Relaxed structures from a DFT study of interstitial H in amorphous Ga-Zn oxide (Ga:Zn = 1:2)

They can include metastable forms and reference structures, such as a clean host or a free molecule. Learned potentials proposed many of the starting structures, and made any amorphous part.

A periodic cell (Ga24HO84Zn48, charge +1), relaxed in HSE06:
157
Lattice="12.67 0 0 0 12.67 0 0 0 12.67" pbc="T T T"
Ga 0.546 9.172 0.062
O 8.649 9.921 0.125
Zn 3.348 10.559 0.244
O 6.68 7.867 0.307
O 11.803 10.302 0.565
Zn 5.849 0.392 0.682
Zn 7.088 6.08 0.919
O 4.102 12.235 0.879
Zn 6.859 9.794 0.974
O 11.966 0.914 1.102
Zn 8.941 3.811 1.067
Zn 10.215 9.281 1.053
Ga 10.121 0.671 1.234
Zn 1.028 6.097 1.273
Ga 10.295 6.274 1.274
O 1.165 8.05 1.467
Zn 4.328 5.669 1.588
O 9.011 2.042 1.701
Zn 12.127 11.713 1.918
O 8.75 5.598 2.069
O 3.021 10.108 2.085
O 2.605 5.433 2.236
O 11.912 5.809 2.172
O 6.245 1.021 2.451
O 10.237 12.038 2.535
O 5.918 6.17 2.563
O 10.341 8.002 2.57
Zn 4.471 11.245 2.61
O 6.025 9.951 2.703
Ga 2.186 8.767 2.876
Ga 7.757 1.819 3.066
Zn 5.644 8.011 3.224
O 0.675 11.42 3.278
Zn 12.082 7.507 3.41
Zn 7.421 5.232 3.485
Zn 11.985 4.473 3.61
O 3.705 8.015 3.708
Zn 4.93 1.614 3.775
Ga 2.709 4.526 3.766
O 7.159 3.359 3.857
O 3.884 12.526 3.932
Zn 2.005 12.561 3.861
O 3.644 3.003 4.031
Zn 9.181 8.12 4.037
O 0.78 8.708 4.114
O 8.62 0.905 4.39
O 1.028 3.959 4.397
Ga 9.942 11.99 4.356
O 10.501 3.778 4.518
O 7.296 8.19 4.511
Zn 6.877 10.222 4.451
Ga 0.125 10.379 4.688
O 10.994 10.364 4.815
O 11.976 6.276 5.04
O 8.561 10.902 5.029
Zn 10.183 2.084 5.218
O 1.298 0.928 5.316
O 2.913 5.612 5.312
O 8.121 5.604 5.337
Zn 2.226 2.522 5.359
Ga 3.648 7.361 5.39
O 10.864 0.369 5.605
Zn 10.076 5.281 5.612
O 5.652 1.18 5.735
Zn 7.474 3.707 5.75
Zn 4.49 12.143 5.736
Zn 0.927 5.415 5.752
O 5.339 6.713 5.795
O 9.772 8.084 5.891
O 5.7 10.69 5.904
Ga 7.133 7.064 6.023
Zn 7.612 0.842 6.061
O 1.128 10.912 6.143
Ga 9.585 9.904 6.223
Zn 4.617 5.044 6.545
Zn 11.521 7.489 6.51
O 8.783 2.561 6.693
O 2.735 8.077 6.757
Ga 1.519 12.616 6.83
O 5.951 3.72 6.942
O 3.183 2.858 7.023
Ga 4.857 2.095 7.138
O 3.341 12.653 7.219
Zn 1.651 9.52 7.352
Zn 11.203 12.455 7.378
O 10.591 5.785 7.47
O 8.025 9.615 7.491
Ga 6.622 10.834 7.461
O 10.557 10.618 7.636
O 7.665 12.389 7.6
O 0.927 5.197 7.706
O 12.641 8.423 7.735
O 7.421 6.866 7.838
Zn 2.236 6.758 8.013
O 0.305 0.212 8.214
O 3.737 5.49 8.184
Ga 9.701 2.7 8.296
O 11.49 3.153 8.373
Zn 2.434 3.952 8.367
Ga 11.912 4.929 8.467
Zn 9.227 6.541 8.575
Ga 11.501 9.45 8.718
O 10.093 0.925 8.802
O 5.666 1.796 8.759
Zn 6.786 3.46 8.759
Zn 3.81 11.707 8.836
O 5.531 10.793 8.905
O 2.239 10.493 8.985
Ga 8.539 0.004 9.173
Ga 8.632 9.512 9.206
O 10.08 8.311 9.329
O 8.62 3.665 9.391
Zn 12.127 1.566 9.534
Ga 6.729 7.168 9.518
Zn 0.835 11.529 9.834
Ga 4.351 5.228 9.948
H 3.408 7.32 9.918
O 2.429 7.458 9.886
O 11.894 5.723 10.113
O 5.01 7.004 10.06
O 8.971 11.079 10.084
O 2.768 4.292 10.248
O 5.903 4.366 10.168
O 7.216 8.87 10.23
O 11.991 10.343 10.163
Ga 5.686 0.96 10.384
O 8.266 6.467 10.37
Zn 2.621 9.354 10.509
O 4.173 12.578 10.545
O 7.463 0.459 10.584
Zn 5.69 10.338 10.759
Zn 1.09 6.392 10.9
Zn 11.039 7.396 10.913
O 12.608 0.134 10.986
O 12.53 2.751 11.119
Zn 8.528 4.673 11.073
O 0.093 7.897 11.543
O 4.289 9.298 11.645
Zn 11.248 11.442 11.555
Zn 11.805 4.421 11.686
Zn 1.914 3.549 11.756
Zn 8.281 8.088 11.828
Ga 8.267 11.573 11.798
O 1.703 10.329 11.92
O 5.334 1.858 12.023
Zn 5.703 3.768 12.02
Zn 5.012 7.505 11.991
Zn 3.469 0.776 12.157
Ga 0.272 1.363 12.301
O 0.927 5.106 12.33
O 9.758 12.515 12.309
O 4.657 5.564 12.417
O 6.518 11.353 12.382
O 2.009 1.86 12.616
O 10.181 4.78 12.572
O 10.04 7.543 12.588
O 7.409 4.386 12.663

A periodic cell (Ga24HO84Zn48, charge -1), relaxed in r2SCAN:
157
Lattice="12.67 0 0 0 12.67 0 0 0 12.67" pbc="T T T"
O 8.709 9.908 -0.001
O 7.393 4.487 0.123
O 10.204 4.691 0.092
Ga 0.547 9.131 0.056
Zn 3.457 10.632 0.08
O 6.758 11.659 0.109
O 6.753 7.923 0.338
O 11.828 10.304 0.548
Zn 5.855 0.568 0.702
O 4.09 12.32 0.807
Zn 6.921 9.905 0.935
Ga 10.074 0.703 1.145
O 11.935 0.932 1.07
Zn 7.222 6.205 1.099
Zn 10.212 9.279 1.054
Zn 1.031 6.047 1.308
Ga 10.375 6.312 1.318
Zn 8.845 3.954 1.416
Zn 4.233 5.732 1.411
O 1.233 8.01 1.405
O 8.971 2.068 1.669
O 3.061 10.092 1.923
Zn 12.098 11.736 1.888
O 8.813 5.812 2.243
O 11.966 5.819 2.242
O 2.625 5.463 2.274
O 5.771 6.272 2.447
O 6.17 1.206 2.484
Zn 4.444 11.289 2.532
O 10.197 12.068 2.466
O 10.366 8.006 2.573
O 5.995 10.01 2.626
Ga 2.238 8.789 2.814
Ga 7.75 1.858 3.076
Zn 5.608 8.119 3.204
O 0.69 11.495 3.231
Zn 12.056 7.574 3.472
Zn 4.862 1.651 3.81
O 7.424 3.482 3.841
Zn 12.07 4.56 3.756
Zn 8.949 7.397 3.811
O 3.729 8.165 3.794
Zn 2.001 12.654 3.841
Ga 2.819 4.65 3.877
Zn 6.479 5.157 3.877
O 3.873 12.545 3.897
O 3.558 2.994 3.986
O 0.816 8.764 4.035
Zn 6.95 10.236 4.301
Ga 9.919 12.039 4.297
O 8.614 0.929 4.391
O 7.273 8.213 4.416
O 1.114 4.072 4.521
O 10.559 3.804 4.596
Ga 0.156 10.413 4.626
O 11.018 10.384 4.688
H 5.213 4.918 4.862
O 8.565 10.94 5.002
O 12.05 6.325 5.06
O 1.291 0.967 5.317
Zn 10.226 2.103 5.272
O 2.951 5.816 5.341
O 8.093 5.792 5.292
Zn 2.208 2.583 5.401
Ga 3.719 7.546 5.509
O 10.874 0.36 5.569
Zn 10.01 5.318 5.615
O 5.642 1.237 5.747
O 9.733 7.957 5.749
O 5.672 10.736 5.684
Zn 4.44 12.191 5.743
Zn 7.657 3.829 5.774
Zn 1.037 5.588 5.85
Ga 9.668 9.787 5.94
Zn 7.594 0.851 6.048
O 5.416 7.227 6.19
Ga 7.298 7.385 6.208
O 1.026 10.914 6.157
Zn 11.473 7.453 6.544
Zn 4.973 5.341 6.602
O 8.811 2.547 6.736
O 2.635 8.122 6.829
Ga 1.457 12.621 6.825
O 3.235 2.78 7.039
O 6.144 3.822 7.014
Ga 4.994 2.285 7.132
O 3.254 12.467 7.222
O 7.835 9.316 7.281
Ga 6.558 10.708 7.256
Zn 1.571 9.568 7.406
Zn 11.131 12.389 7.355
O 10.667 5.719 7.455
O 10.38 10.534 7.52
O 7.577 12.269 7.494
O 12.576 8.456 7.716
O 1.003 5.166 7.782
O 7.562 6.577 7.918
O 0.209 0.209 8.149
Zn 2.349 6.797 8.133
O 3.856 5.527 8.168
Ga 9.695 2.624 8.385
O 11.491 3.071 8.396
Zn 2.629 3.965 8.366
Ga 11.977 4.838 8.474
Zn 9.356 6.385 8.67
Ga 11.421 9.488 8.665
O 5.447 10.636 8.695
O 10.017 0.81 8.757
O 5.734 1.948 8.796
Zn 6.834 3.606 8.872
Zn 3.76 11.621 8.883
Ga 8.561 9.373 9.016
O 2.283 10.281 9.101
Ga 8.45 12.559 9.068
O 10.078 8.265 9.241
Zn 12.256 1.481 9.496
O 8.663 3.572 9.565
Ga 6.839 6.626 9.64
O 5.164 7.29 10.029
Zn 5.505 9.342 10.035
O 8.824 10.956 9.952
O 5.986 4.865 10.079
O 11.796 5.631 10.141
Ga 4.119 5.664 10.079
O 2.512 7.029 10.072
O 7.335 8.607 10.137
O 11.903 10.4 10.102
O 2.985 4.144 10.249
Zn 1.003 11.233 10.202
Ga 5.675 0.993 10.357
O 4.105 0.034 10.455
O 7.418 0.386 10.503
O 8.52 6.315 10.493
Zn 2.66 8.923 10.518
Zn 0.956 6.347 10.913
Zn 10.971 7.376 10.867
O 0.084 0.057 11.024
O 12.507 2.697 11.078
Zn 8.742 4.573 11.3
O 0.032 7.934 11.467
Zn 11.226 11.467 11.519
O 4.339 9.288 11.604
Zn 1.955 3.577 11.698
Zn 11.764 4.334 11.739
Ga 8.23 11.596 11.719
Zn 8.334 8.095 11.791
O 1.762 10.19 11.831
O 5.369 2.014 11.943
Zn 5.761 3.944 11.87
Zn 3.472 0.874 12.095
Zn 5.104 7.555 12.053
O 4.525 5.653 12.228
O 9.771 12.547 12.192
Ga 0.302 1.36 12.3
O 0.876 5.048 12.356
O 2.015 1.922 12.646
O 10.09 7.525 12.597

A periodic cell (Ga24HO84Zn48, charge -1), relaxed in HSE06:
157
Lattice="12.67 0 0 0 12.67 0 0 0 12.67" pbc="T T T"
O 8.713 9.911 0.004
O 7.395 4.487 0.114
O 10.21 4.694 0.079
Ga 0.55 9.127 0.061
Zn 3.461 10.616 0.081
O 6.776 11.663 0.12
O 6.758 7.919 0.338
O 11.839 10.301 0.558
Zn 5.864 0.568 0.708
O 4.102 12.31 0.799
Zn 6.928 9.909 0.942
Zn 10.221 9.274 1.045
Ga 10.079 0.711 1.15
O 11.937 0.939 1.061
Zn 7.222 6.2 1.104
Zn 1.034 6.039 1.313
Ga 10.371 6.312 1.319
Zn 8.855 3.953 1.386
Zn 4.24 5.716 1.422
O 1.242 8.005 1.402
O 8.979 2.071 1.68
O 3.073 10.076 1.921
Zn 12.102 11.747 1.893
O 8.816 5.808 2.235
O 11.963 5.817 2.236
O 2.628 5.432 2.266
O 5.773 6.276 2.449
O 6.176 1.227 2.481
Zn 4.44 11.285 2.532
O 10.209 12.088 2.473
O 10.365 8.003 2.57
O 6.004 10.007 2.634
Ga 2.234 8.789 2.81
Ga 7.753 1.866 3.08
Zn 5.599 8.123 3.209
O 0.704 11.499 3.224
Zn 12.053 7.568 3.473
Zn 12.066 4.552 3.749
Zn 1.994 0.01 3.837
Zn 4.86 1.642 3.811
Zn 8.957 7.424 3.822
O 3.716 8.155 3.792
O 7.42 3.479 3.853
Ga 2.809 4.631 3.871
Zn 6.491 5.162 3.875
O 3.868 12.539 3.896
O 3.545 2.98 3.982
O 0.808 8.777 4.017
Zn 6.949 10.231 4.317
Ga 9.923 12.045 4.299
O 8.604 0.927 4.392
O 7.269 8.209 4.429
O 1.109 4.062 4.517
O 10.562 3.808 4.599
Ga 0.165 10.424 4.618
O 11.03 10.402 4.692
H 5.198 4.892 4.841
O 8.578 10.934 4.99
O 12.054 6.324 5.061
O 1.293 0.969 5.324
Zn 10.206 2.109 5.27
O 2.942 5.802 5.328
O 8.094 5.792 5.303
Zn 2.21 2.583 5.413
Ga 3.7 7.528 5.5
O 10.867 0.37 5.563
Zn 10.018 5.32 5.618
O 9.755 7.974 5.738
O 5.68 10.744 5.695
Zn 4.437 12.188 5.741
O 5.635 1.238 5.755
Zn 7.643 3.825 5.78
Zn 1.032 5.565 5.848
Ga 9.682 9.798 5.938
Zn 7.586 0.845 6.051
O 1.035 10.914 6.149
O 5.399 7.207 6.166
Ga 7.274 7.367 6.198
Zn 11.483 7.455 6.543
Zn 4.955 5.325 6.594
O 8.81 2.555 6.741
O 2.62 8.106 6.817
Ga 1.456 12.617 6.823
O 6.133 3.817 7.018
Ga 4.99 2.281 7.139
O 3.236 2.779 7.051
O 3.247 12.463 7.219
O 7.837 9.328 7.293
Ga 6.56 10.709 7.265
Zn 1.573 9.564 7.401
Zn 11.124 12.405 7.35
O 10.669 5.726 7.458
O 10.384 10.541 7.516
O 7.573 12.27 7.503
O 12.565 8.476 7.718
O 0.993 5.159 7.782
O 7.553 6.598 7.913
O 0.205 0.225 8.135
Zn 2.355 6.791 8.136
O 3.852 5.523 8.17
Ga 9.687 2.623 8.389
O 11.477 3.08 8.409
Zn 2.625 3.967 8.375
Ga 11.97 4.841 8.475
Zn 9.351 6.418 8.651
Ga 11.413 9.501 8.667
O 5.44 10.628 8.691
O 10.002 0.813 8.755
O 5.731 1.943 8.799
Zn 6.823 3.6 8.876
Zn 3.759 11.622 8.881
Ga 8.557 9.377 9.021
O 2.28 10.281 9.101
Ga 8.444 12.557 9.074
O 10.076 8.278 9.246
Zn 12.263 1.485 9.495
O 8.651 3.554 9.568
Ga 6.842 6.622 9.636
O 5.17 7.281 10.026
Zn 5.514 9.337 10.031
O 8.813 10.957 9.957
O 5.985 4.868 10.076
O 11.801 5.634 10.138
Ga 4.122 5.662 10.076
O 2.515 7.029 10.071
O 7.338 8.603 10.138
O 11.893 10.408 10.103
Zn 0.997 11.213 10.218
O 2.993 4.146 10.257
O 4.101 0.047 10.448
Ga 5.672 0.993 10.358
O 7.41 0.377 10.505
O 8.52 6.315 10.476
Zn 2.667 8.925 10.515
Zn 0.956 6.357 10.913
Zn 10.974 7.374 10.87
O 0.093 0.059 11.029
O 12.517 2.695 11.081
Zn 8.739 4.579 11.288
O 0.03 7.938 11.473
Zn 11.239 11.477 11.533
O 4.342 9.281 11.594
Zn 1.957 3.583 11.705
Zn 11.777 4.337 11.734
Ga 8.237 11.599 11.726
Zn 8.331 8.103 11.795
O 1.763 10.179 11.836
O 5.373 2.012 11.941
Zn 5.759 3.948 11.87
Zn 5.116 7.551 12.044
Zn 3.487 0.879 12.104
O 4.532 5.653 12.239
O 9.772 12.55 12.203
Ga 0.31 1.362 12.298
O 0.881 5.055 12.352
O 2.018 1.922 12.643
O 10.085 7.52 12.597

A periodic cell (Ga24HO84Zn48, charge -1), relaxed in r2SCAN:
157
Lattice="12.67 0 0 0 12.67 0 0 0 12.67" pbc="T T T"
O 2.046 1.932 0.035
Ga 0.498 9.116 0.021
O 8.68 9.918 0.029
Zn 3.404 10.676 0.057
O 6.715 11.655 0.052
O 6.702 7.95 0.316
O 11.79 10.286 0.547
Zn 5.856 0.575 0.685
O 4.08 12.352 0.767
Zn 7.139 6.174 0.89
Zn 6.885 9.935 0.939
Ga 10.062 0.689 1.138
O 11.919 0.933 1.075
Zn 8.83 3.84 1.125
Zn 10.184 9.249 1.054
Zn 1.001 6.029 1.326
Ga 10.318 6.27 1.34
O 1.226 8 1.365
Zn 4.292 5.739 1.457
O 8.937 2.043 1.652
O 3.007 10.175 1.902
Zn 12.077 11.719 1.858
O 8.715 5.617 2.076
O 2.634 5.414 2.222
O 11.92 5.817 2.244
O 6.213 1.093 2.503
O 5.835 6.283 2.471
Zn 4.43 11.341 2.493
O 10.171 12.066 2.46
O 10.312 7.956 2.589
O 5.968 10.062 2.621
Ga 2.223 8.829 2.749
Ga 7.738 1.896 3.085
Zn 5.646 8.143 3.202
O 0.641 11.603 3.234
Zn 12.09 7.605 3.423
Zn 7.278 5.37 3.457
O 3.708 8.146 3.7
Zn 1.995 0.051 3.804
Zn 4.914 1.679 3.791
O 7.063 3.478 3.773
Ga 2.801 4.593 3.814
Zn 12.014 4.698 3.914
O 3.861 12.589 3.865
Zn 9.066 7.659 4.034
O 0.805 8.863 3.952
O 3.636 3.017 4.101
Zn 6.947 10.362 4.278
Ga 9.946 12.072 4.291
O 8.661 1.029 4.408
O 7.263 8.398 4.441
O 1.128 4.082 4.529
Ga 0.147 10.479 4.603
O 10.564 3.793 4.691
O 11.003 10.406 4.654
O 12.321 6.429 5.011
O 8.561 11.049 5.05
O 8.12 6.064 5.096
O 1.289 0.988 5.316
Zn 10.371 2.057 5.274
O 3.147 5.703 5.31
Zn 2.18 2.617 5.447
Ga 3.671 7.533 5.408
O 10.938 0.311 5.596
Zn 7.316 3.912 5.652
O 5.662 10.754 5.686
Zn 4.427 12.196 5.691
O 5.644 1.221 5.756
O 9.809 8.078 5.839
Zn 9.554 4.885 5.928
Zn 1.181 5.599 5.87
Zn 7.579 0.73 6.014
O 5.38 7.139 6.025
Ga 9.695 9.891 5.979
O 1.025 10.927 6.149
Ga 7.222 7.484 6.171
Zn 11.507 7.362 6.483
H 8.659 3.008 6.72
Zn 4.793 5.412 6.697
O 2.541 8.039 6.721
Ga 1.489 12.632 6.809
O 5.868 3.858 6.909
O 8.985 2.088 6.992
Ga 4.875 2.218 7.13
O 3.115 2.722 7.141
O 3.287 12.492 7.199
O 7.795 9.314 7.279
Ga 6.527 10.707 7.269
O 10.661 5.697 7.401
Zn 1.55 9.539 7.359
Zn 11.191 12.39 7.418
O 7.59 12.223 7.525
O 10.402 10.562 7.565
O 12.586 8.403 7.727
O 0.984 5.158 7.788
O 7.491 6.603 7.845
O 0.287 0.193 8.181
O 3.713 5.588 8.233
Zn 2.209 6.854 8.173
Zn 2.577 3.961 8.448
O 11.544 3.038 8.48
Ga 11.95 4.832 8.453
Zn 9.318 6.436 8.545
O 5.746 1.964 8.746
Ga 9.808 2.477 8.653
Zn 6.805 3.637 8.749
Ga 11.431 9.439 8.67
O 5.407 10.617 8.69
Zn 3.742 11.624 8.863
O 10.148 0.675 8.972
Ga 8.546 9.358 9.005
O 2.281 10.264 9.052
Ga 8.493 12.511 9.077
O 10.057 8.254 9.22
Zn 12.401 1.453 9.547
O 8.614 3.499 9.556
Ga 6.809 6.64 9.6
O 5.958 4.885 9.981
O 5.131 7.311 10.025
O 8.804 10.91 9.979
O 11.769 5.617 10.123
Ga 4.069 5.707 10.105
O 2.453 7.058 10.107
O 7.313 8.595 10.126
Zn 5.501 9.368 10.061
O 11.902 10.42 10.07
Zn 1.002 11.228 10.153
Ga 5.698 0.995 10.309
O 3.029 4.128 10.317
O 4.104 0.067 10.404
O 8.524 6.321 10.392
O 7.436 0.39 10.478
Zn 2.659 8.947 10.504
Zn 0.883 6.386 10.932
Zn 10.846 7.287 10.876
O 0.142 0.037 11.072
O 12.583 2.679 11.107
Zn 8.739 4.588 11.184
O 12.563 7.927 11.471
Zn 11.225 11.485 11.483
O 4.315 9.329 11.602
Zn 5.698 3.929 11.749
Zn 11.786 4.308 11.703
Ga 8.22 11.594 11.719
Zn 1.963 3.594 11.758
Zn 8.289 8.145 11.789
O 1.725 10.168 11.804
O 5.371 2.005 11.902
Zn 3.487 0.912 12.046
Zn 5.038 7.59 12.052
O 4.538 5.678 12.243
O 9.765 12.54 12.185
Ga 0.343 1.347 12.349
O 0.86 5.065 12.354
O 7.346 4.468 12.63
O 9.988 7.49 12.626
O 10.2 4.688 12.653

A periodic cell (Ga24HO84Zn48, charge -1), relaxed in HSE06:
157
Lattice="12.67 0 0 0 12.67 0 0 0 12.67" pbc="T T T"
O 2.048 1.94 0.027
Ga 0.493 9.111 0.038
O 8.677 9.941 0.082
Zn 3.41 10.651 0.071
O 6.718 11.663 0.081
O 6.695 7.95 0.328
O 11.797 10.283 0.566
Zn 5.847 0.585 0.696
O 4.079 12.338 0.771
Zn 7.131 6.16 0.879
Zn 8.831 3.821 1.044
Zn 6.883 9.949 0.976
O 11.934 0.945 1.094
Zn 10.192 9.246 1.062
Ga 10.081 0.704 1.175
Zn 1 6.032 1.302
Ga 10.298 6.264 1.314
O 1.195 8.006 1.406
Zn 4.305 5.713 1.469
O 8.937 2.051 1.659
O 3.006 10.166 1.915
Zn 12.082 11.727 1.875
O 8.712 5.58 2.025
O 2.629 5.375 2.189
O 11.905 5.812 2.197
O 6.209 1.087 2.511
O 5.851 6.266 2.468
Zn 4.424 11.337 2.503
O 10.187 12.08 2.487
O 10.306 7.947 2.58
O 5.967 10.052 2.658
Ga 2.201 8.845 2.772
Ga 7.731 1.893 3.085
Zn 5.64 8.124 3.209
O 0.638 11.576 3.253
Zn 7.312 5.311 3.427
Zn 12.102 7.606 3.385
O 3.685 8.119 3.681
Zn 1.986 0.032 3.822
Zn 4.912 1.667 3.813
O 7.005 3.448 3.77
Ga 2.74 4.551 3.774
Zn 11.973 4.698 3.862
O 3.857 12.568 3.887
O 0.792 8.873 3.976
O 3.61 3.005 4.084
Zn 9.111 7.711 4.078
Zn 6.931 10.359 4.331
Ga 9.962 12.045 4.316
O 8.657 1.032 4.403
O 1.08 4.036 4.484
O 7.251 8.405 4.475
Ga 0.116 10.481 4.636
O 10.556 3.792 4.662
O 10.977 10.401 4.709
O 8.191 6.082 4.992
O 12.303 6.427 4.972
O 8.548 11.082 5.084
Zn 10.354 2.057 5.239
O 1.298 0.973 5.329
O 3.05 5.673 5.273
Zn 2.171 2.605 5.44
Ga 3.628 7.481 5.372
O 10.958 0.325 5.576
Zn 7.292 3.816 5.672
Zn 4.439 12.175 5.705
O 5.641 1.205 5.771
Zn 1.105 5.526 5.84
O 5.693 10.759 5.764
Zn 9.509 4.83 5.93
O 5.342 6.968 5.867
O 9.823 8.12 5.876
Zn 7.598 0.713 6.017
Ga 7.152 7.309 6.034
Ga 9.62 9.92 6.095
O 1.046 10.935 6.153
Zn 11.521 7.383 6.453
Zn 4.667 5.293 6.61
H 8.69 2.953 6.723
O 2.611 8.063 6.731
Ga 1.506 12.635 6.827
O 5.806 3.81 6.895
O 9.041 2.051 6.989
O 3.096 2.726 7.14
Ga 4.843 2.169 7.15
O 3.304 12.515 7.216
Ga 6.584 10.763 7.334
O 10.66 5.716 7.373
Zn 1.584 9.546 7.35
O 7.952 9.505 7.37
Zn 11.219 12.432 7.402
O 10.498 10.609 7.586
O 7.586 12.311 7.601
O 12.617 8.402 7.724
O 0.961 5.162 7.767
O 7.468 6.73 7.781
Zn 2.183 6.853 8.142
O 0.304 0.228 8.182
O 3.689 5.593 8.197
Zn 2.555 3.968 8.447
Ga 11.926 4.86 8.441
Zn 9.312 6.549 8.44
O 11.537 3.072 8.503
Ga 9.813 2.492 8.645
Zn 6.785 3.622 8.715
Ga 11.479 9.456 8.67
O 5.432 10.632 8.721
O 5.71 1.957 8.768
Zn 3.76 11.627 8.873
O 10.178 0.705 9.011
Ga 8.598 9.417 9.09
O 2.29 10.279 9.06
Ga 8.524 12.553 9.135
O 10.092 8.291 9.235
O 8.579 3.447 9.55
Zn 12.376 1.448 9.565
Ga 6.817 6.652 9.551
O 5.951 4.903 9.931
Ga 4.079 5.721 10.048
O 5.153 7.318 10.004
O 11.788 5.637 10.108
O 2.46 7.068 10.078
O 7.341 8.616 10.149
Zn 5.53 9.379 10.081
O 11.93 10.383 10.114
O 8.857 10.962 10.055
Zn 1.012 11.214 10.195
Ga 5.698 0.996 10.329
O 3.035 4.153 10.306
O 8.53 6.313 10.277
O 4.109 0.069 10.421
O 7.437 0.403 10.52
Zn 2.676 8.95 10.496
Zn 0.896 6.397 10.915
Zn 10.848 7.288 10.869
O 0.146 0.033 11.097
O 12.579 2.672 11.118
Zn 8.729 4.609 11.118
O 12.556 7.89 11.534
Zn 11.226 11.488 11.492
O 4.321 9.315 11.601
Zn 5.687 3.948 11.718
Zn 11.803 4.321 11.679
Zn 1.978 3.601 11.753
Zn 8.272 8.19 11.825
O 1.732 10.138 11.821
Ga 8.231 11.626 11.774
O 5.364 2.017 11.909
Zn 5.053 7.575 12.032
Zn 3.496 0.913 12.065
O 9.78 12.554 12.229
O 0.875 5.07 12.332
O 4.556 5.676 12.252
Ga 0.345 1.354 12.358
O 7.348 4.477 12.572
O 10.195 4.693 12.595
O 9.955 7.488 12.609

A periodic cell (Ga24HO84Zn48, charge -1), relaxed in r2SCAN:
157
Lattice="12.67 0 0 0 12.67 0 0 0 12.67" pbc="T T T"
Zn 4.973 8.013 0.01
Ga 0.438 9.023 0.02
Zn 3.381 10.614 0.086
O 8.493 9.963 0.208
O 11.8 10.274 0.539
O 7.222 12.205 0.506
Zn 5.808 0.791 0.702
O 4.186 12.269 0.723
Zn 7.058 5.879 0.786
Zn 10.182 9.303 1.047
O 11.996 0.879 1.132
Zn 8.966 3.782 1.071
Ga 10.127 0.642 1.174
Zn 0.975 6.059 1.25
Zn 4.188 6.054 1.181
Ga 10.26 6.282 1.272
Zn 7.138 10.593 1.438
O 1.046 8.028 1.525
O 9.046 2.023 1.706
Zn 12.122 11.683 1.893
O 8.704 5.56 2.005
O 2.939 10.197 1.958
O 2.635 5.48 2.125
O 11.877 5.814 2.16
O 5.934 6.165 2.39
O 6.145 1.217 2.529
Zn 5.175 8.078 2.522
Zn 4.371 11.37 2.517
O 10.178 11.963 2.462
O 10.336 8.012 2.578
O 5.922 10.005 2.701
Ga 2.12 8.871 2.839
Ga 7.75 1.886 3.05
O 0.636 11.46 3.307
Zn 12.111 7.542 3.36
Zn 7.342 5.358 3.481
Zn 12.03 4.509 3.611
Ga 2.796 4.634 3.684
O 3.631 8.189 3.74
Zn 4.906 1.701 3.868
O 7.251 3.447 3.869
Zn 1.96 12.606 3.888
O 3.839 12.583 3.922
O 3.654 3.084 4.03
Zn 9.21 8.056 4.073
O 0.76 8.772 4.129
O 8.596 0.9 4.345
O 1.1 4.036 4.332
Ga 9.861 11.978 4.302
O 10.553 3.765 4.5
Zn 6.805 10.017 4.47
O 7.4 8.165 4.624
Ga 0.076 10.415 4.72
O 10.942 10.369 4.766
O 12.049 6.297 4.982
O 8.495 10.877 5.008
Zn 10.212 2.078 5.199
O 1.278 0.988 5.334
Zn 2.213 2.591 5.299
O 8.162 5.64 5.324
O 2.981 5.695 5.255
Ga 3.701 7.457 5.398
O 10.829 0.336 5.557
Zn 10.108 5.288 5.557
Zn 1.014 5.474 5.729
Zn 4.438 12.162 5.739
O 5.63 1.193 5.775
Zn 7.538 3.775 5.756
O 5.63 10.683 5.832
O 5.352 6.815 5.922
O 9.883 8.064 5.923
Zn 7.613 0.893 6.02
Ga 7.176 7.077 6.138
Ga 9.592 9.884 6.181
O 1.05 10.934 6.202
Zn 11.628 7.464 6.509
Zn 4.613 5.133 6.594
O 8.79 2.544 6.654
O 2.772 8.068 6.83
O 3.216 2.876 6.948
O 5.985 3.815 6.925
Ga 1.466 12.664 6.859
Ga 4.915 2.211 7.143
O 3.274 12.544 7.236
Ga 6.647 10.832 7.325
Zn 11.175 12.438 7.349
O 10.677 5.762 7.38
Zn 1.695 9.543 7.356
O 8.026 9.589 7.44
O 7.633 12.402 7.528
O 10.578 10.586 7.615
O 0.94 5.17 7.664
O 0.068 8.382 7.764
O 7.438 6.721 7.94
Zn 2.196 6.787 8.139
O 0.22 0.287 8.17
O 3.716 5.53 8.225
Ga 9.652 2.63 8.303
O 11.442 3.09 8.315
Zn 2.46 3.906 8.332
Ga 11.926 4.847 8.415
Zn 9.281 6.531 8.422
H 4.929 7.338 8.601
Ga 11.568 9.434 8.71
O 10.045 0.847 8.772
O 5.643 2.011 8.823
Zn 6.692 3.735 8.814
O 5.553 10.815 8.771
Zn 3.773 11.605 8.854
Ga 8.699 9.447 9.147
O 2.384 10.205 9.093
Ga 8.497 12.593 9.12
O 10.158 8.289 9.23
O 8.515 3.48 9.442
Zn 12.186 1.494 9.498
O 5.122 7.508 9.536
Ga 6.872 6.72 9.938
Zn 5.638 9.446 10.03
O 5.882 5.002 10.071
Ga 3.955 5.491 10.14
O 11.826 5.573 10.095
O 2.508 6.956 10.13
O 8.944 11.032 10.079
O 2.752 4.015 10.168
O 7.429 8.678 10.203
O 12.061 10.329 10.159
Ga 5.612 0.949 10.314
O 8.712 6.254 10.293
Zn 1.159 11.153 10.264
O 4.037 0.004 10.441
O 7.353 0.322 10.517
Zn 2.823 8.834 10.493
Zn 0.88 6.323 10.907
Zn 10.706 7.152 10.883
O 12.099 2.466 11.143
Zn 8.781 4.51 11.092
O 0.333 12.624 11.156
O 4.456 9.428 11.533
Zn 11.364 11.499 11.486
O 12.451 7.718 11.634
Zn 11.862 4.257 11.678
Zn 5.683 3.856 11.806
O 1.791 9.931 11.834
Ga 8.291 11.737 11.779
O 5.267 1.96 11.881
O 6.587 7.07 12.006
Zn 8.129 8.241 12.009
Zn 3.389 0.851 12.062
Zn 2.436 3.8 12.06
O 4.113 5.028 12.164
O 9.911 12.544 12.179
Ga 0.332 1.379 12.325
O 0.9 4.984 12.351
O 7.439 4.172 12.53
O 10.24 4.753 12.587
O 9.868 7.58 12.647
O 2.029 2.004 12.666
